Relaxed structures: Rh4CuAl3

A uniaxial stress strained Rh4CuAl3 along [1-100]. Positive strain is tensile. Indices refer to the conventional cell of the ordered crystal (R-3m). On the cubic axes of the simpler crystal in which Al and Cu aren't told apart, [1-100] is of the type <211>. The atoms and the rest of the lattice relaxed, so that the only stress is the imposed one.

Rh4CuAl3 (R-3m), relaxed in PBEsol (VASP):
{"group": "R-3m", "cell": {"a": 4.182, "c": 20.531}, "sites": [["Al", "3b", 0, 0, 0.5], ["Al", "6c", 0, 0, 0.2528], ["Cu", "3a", 0, 0, 0], ["Rh", "6c", 0, 0, 0.1264], ["Rh", "6c", 0, 0, 0.3768]]}

Rh4CuAl3 (R-3m), -0.5% uniaxial strain along [1-100], relaxed in r2SCAN (VASP):
{"group": "C2/m", "cell": {"a": 7.227, "b": 4.2, "c": 7.277, "beta": 109.25}, "sites": [["Al", "2d", 0, 0.5, 0.5], ["Al", "4i", 0.2478, 0.5, 0.2422], ["Cu", "2a", 0, 0, 0], ["Rh", "4i", 0.1227, 0.5, 0.869], ["Rh", "4i", 0.1267, 0, 0.3796]]}

Rh4CuAl3 (R-3m), -0.5% uniaxial strain along [1-100], relaxed in PBEsol (VASP):
{"group": "C2/m", "cell": {"a": 7.208, "b": 4.19, "c": 7.257, "beta": 109.24}, "sites": [["Al", "2d", 0, 0.5, 0.5], ["Al", "4i", 0.2476, 0.5, 0.2416], ["Cu", "2a", 0, 0, 0], ["Rh", "4i", 0.1229, 0.5, 0.8694], ["Rh", "4i", 0.1266, 0, 0.3791]]}

Rh4CuAl3 (R-3m), +0.5% uniaxial strain along [1-100], relaxed in r2SCAN (VASP):
{"group": "C2/m", "cell": {"a": 7.299, "b": 4.186, "c": 7.277, "beta": 109.61}, "sites": [["Al", "2d", 0, 0.5, 0.5], ["Al", "4i", 0.247, 0.5, 0.2423], ["Cu", "2a", 0, 0, 0], ["Rh", "4i", 0.1233, 0.5, 0.8691], ["Rh", "4i", 0.1264, 0, 0.3797]]}

Rh4CuAl3 (R-3m), +0.5% uniaxial strain along [1-100], relaxed in PBEsol (VASP):
{"group": "C2/m", "cell": {"a": 7.28, "b": 4.175, "c": 7.258, "beta": 109.63}, "sites": [["Al", "2d", 0, 0.5, 0.5], ["Al", "4i", 0.2468, 0.5, 0.2417], ["Cu", "2a", 0, 0, 0], ["Rh", "4i", 0.1235, 0.5, 0.8695], ["Rh", "4i", 0.1262, 0, 0.3792]]}

Rh4CuAl3 (R-3m), +1% uniaxial strain along [1-100], relaxed in r2SCAN (VASP):
{"group": "C2/m", "cell": {"a": 7.335, "b": 4.179, "c": 7.277, "beta": 109.79}, "sites": [["Al", "2d", 0, 0.5, 0.5], ["Al", "4i", 0.2467, 0.5, 0.2423], ["Cu", "2a", 0, 0, 0], ["Rh", "4i", 0.1236, 0.5, 0.8691], ["Rh", "4i", 0.1262, 0, 0.3797]]}

Rh4CuAl3 (R-3m), +1% uniaxial strain along [1-100], relaxed in PBEsol (VASP):
{"group": "C2/m", "cell": {"a": 7.316, "b": 4.168, "c": 7.259, "beta": 109.83}, "sites": [["Al", "2d", 0, 0.5, 0.5], ["Al", "4i", 0.2464, 0.5, 0.2418], ["Cu", "2a", 0, 0, 0], ["Rh", "4i", 0.1238, 0.5, 0.8695], ["Rh", "4i", 0.126, 0, 0.3793]]}

Rh4CuAl3 (R-3m), +1% uniaxial strain along [1-100], other dimensions held, relaxed in r2SCAN (VASP):
{"group": "C2/m", "cell": {"a": 7.335, "b": 4.193, "c": 7.285, "beta": 109.61}, "sites": [["Al", "2d", 0, 0.5, 0.5], ["Al", "4i", 0.2469, 0.5, 0.2422], ["Cu", "2a", 0, 0, 0], ["Rh", "4i", 0.1234, 0.5, 0.8691], ["Rh", "4i", 0.1264, 0, 0.3798]]}

Rh4CuAl3 (R-3m), +1% uniaxial strain along [1-100], other dimensions held, relaxed in PBEsol (VASP):
{"group": "C2/m", "cell": {"a": 7.316, "b": 4.182, "c": 7.265, "beta": 109.61}, "sites": [["Al", "2d", 0, 0.5, 0.5], ["Al", "4i", 0.2467, 0.5, 0.2417], ["Cu", "2a", 0, 0, 0], ["Rh", "4i", 0.1235, 0.5, 0.8694], ["Rh", "4i", 0.1262, 0, 0.3793]]}
